Relaxed structures: P-3m1 Sc2C(10-10) on P63/mmc Ru(10-11)

3 cells of Sc2C(10-10) on 4 of Ru(10-11), with [0001] along [1-210]; the film is strained by −2.4% and −4.4% in the plane and +1.5% along its normal. The learned potential PET-MAD placed the film on the substrate, for up to three pairs of terminations. DFT then relaxed up to 6 Å on each side of the interface, with the rest of the substrate held and the rest of the film rigid, and the same atoms of each slab alone.

The interface (12 C, 48 Ru and 24 Sc atoms), relaxed in r2SCAN+rVV10:
84
Lattice="-5.3983 0 0 0 -9.7305 0 0 0 35.84" pbc="T T F"
Ru -2.7 -5.038 6.797
Ru -0.001 -5.038 6.797
Ru -4.05 -0.173 6.797
Ru -1.351 -0.173 6.797
Ru -4.049 -7.259 7.081
Ru -1.35 -7.259 7.081
Ru -2.699 -2.393 7.081
Ru 0 -2.393 7.081
Ru -2.701 -8.813 8.753
Ru -0.002 -8.813 8.753
Ru -4.051 -3.947 8.753
Ru -1.352 -3.947 8.753
Ru -2.7 -6.187 9.057
Ru 0 -6.187 9.057
Ru -4.049 -1.321 9.057
Ru -1.35 -1.321 9.057
Ru -4.049 -7.674 10.806
Ru -1.35 -7.674 10.806
Ru -2.7 -2.808 10.806
Ru -0.001 -2.808 10.806
Ru -4.049 -5.054 11.143
Ru -1.35 -5.054 11.143
Ru -2.7 -0.189 11.143
Ru 0 -0.189 11.143
Ru -5.397 -6.52 12.812
Ru -2.703 -6.527 12.824
Ru -4.046 -1.698 12.834
Ru -1.361 -1.706 12.88
Ru -4.048 -8.798 13.14
Ru -1.354 -8.758 13.183
Ru -5.388 -3.924 13.227
Ru -2.711 -3.925 13.215
Ru -5.372 -0.584 14.802
Ru -1.347 -5.35 14.889
Ru -2.755 -0.584 14.867
Ru -4.038 -5.372 14.965
Ru -5.346 -7.636 15.109
Ru -2.742 -7.602 15.165
Ru -4.026 -2.849 15.384
Ru -1.37 -2.804 15.442
Ru -1.356 -9.154 16.61
Ru -4.147 -9.101 16.933
Ru -1.231 -6.616 17.038
Ru -5.321 -4.371 17.084
Ru -5.35 -1.558 17.226
Ru -2.778 -4.388 17.261
Ru -2.778 -1.523 17.361
Ru -3.78 -7.012 17.91
Sc -1.429 -9.11 18.965
Sc -1.298 -2.832 19.009
Sc -1.3 -5.93 19.256
C -2.735 -4.356 19.618
C -2.677 -1.111 19.562
C -2.864 -7.486 19.716
Sc -4.071 -2.709 20.044
Sc -4.136 -9.226 20.217
Sc -4.144 -5.866 20.429
Sc -1.933 -1.077 21.617
Sc -1.961 -7.59 21.687
Sc -1.929 -4.286 21.686
C -3.276 -9.205 22.44
C -3.248 -2.69 22.449
C -3.248 -5.925 22.51
Sc -4.558 -7.567 23.315
Sc -4.551 -4.297 23.32
Sc -4.551 -1.091 23.286
Sc -2.229 -9.183 24.446
Sc -2.229 -5.94 24.446
Sc -2.229 -2.696 24.446
C -3.463 -7.559 25.4
C -3.463 -4.316 25.4
C -3.463 -1.072 25.4
Sc -4.769 -9.177 26.29
Sc -4.769 -5.933 26.29
Sc -4.769 -2.69 26.29
Sc -2.384 -7.56 27.397
Sc -2.384 -4.316 27.397
Sc -2.384 -1.073 27.397
C -3.704 -9.179 28.28
C -3.704 -5.936 28.28
C -3.704 -2.692 28.28
Sc -4.823 -7.558 29.096
Sc -4.823 -4.315 29.096
Sc -4.823 -1.071 29.096

The strained slab of P-3m1 Sc2C(10-10) alone (12 C and 24 Sc atoms), relaxed in r2SCAN+rVV10:
36
Lattice="-5.3983 0 0 0 -9.7305 0 0 0 24" pbc="T T F"
Sc -1.952 -9.183 6.798
Sc -1.952 -5.94 6.798
Sc -1.952 -2.696 6.799
C -3.055 -7.561 7.638
C -3.055 -4.318 7.638
C -3.055 -1.074 7.638
Sc -4.391 -9.183 8.512
Sc -4.391 -5.939 8.513
Sc -4.391 -2.696 8.512
Sc -2 -7.561 9.631
Sc -2 -4.318 9.631
Sc -2 -1.074 9.631
C -3.283 -9.182 10.517
C -3.282 -5.939 10.517
C -3.283 -2.695 10.517
Sc -4.532 -7.558 11.455
Sc -4.532 -4.315 11.455
Sc -4.532 -1.072 11.455
Sc -2.169 -9.181 12.509
Sc -2.169 -5.937 12.509
Sc -2.169 -2.694 12.509
C -3.403 -7.557 13.464
C -3.403 -4.313 13.464
C -3.403 -1.07 13.464
Sc -4.708 -9.174 14.354
Sc -4.708 -5.931 14.354
Sc -4.708 -2.687 14.354
Sc -2.324 -7.558 15.461
Sc -2.324 -4.314 15.461
Sc -2.324 -1.07 15.461
C -3.644 -9.177 16.344
C -3.644 -5.933 16.344
C -3.644 -2.69 16.344
Sc -4.763 -7.556 17.16
Sc -4.763 -4.313 17.16
Sc -4.763 -1.069 17.16
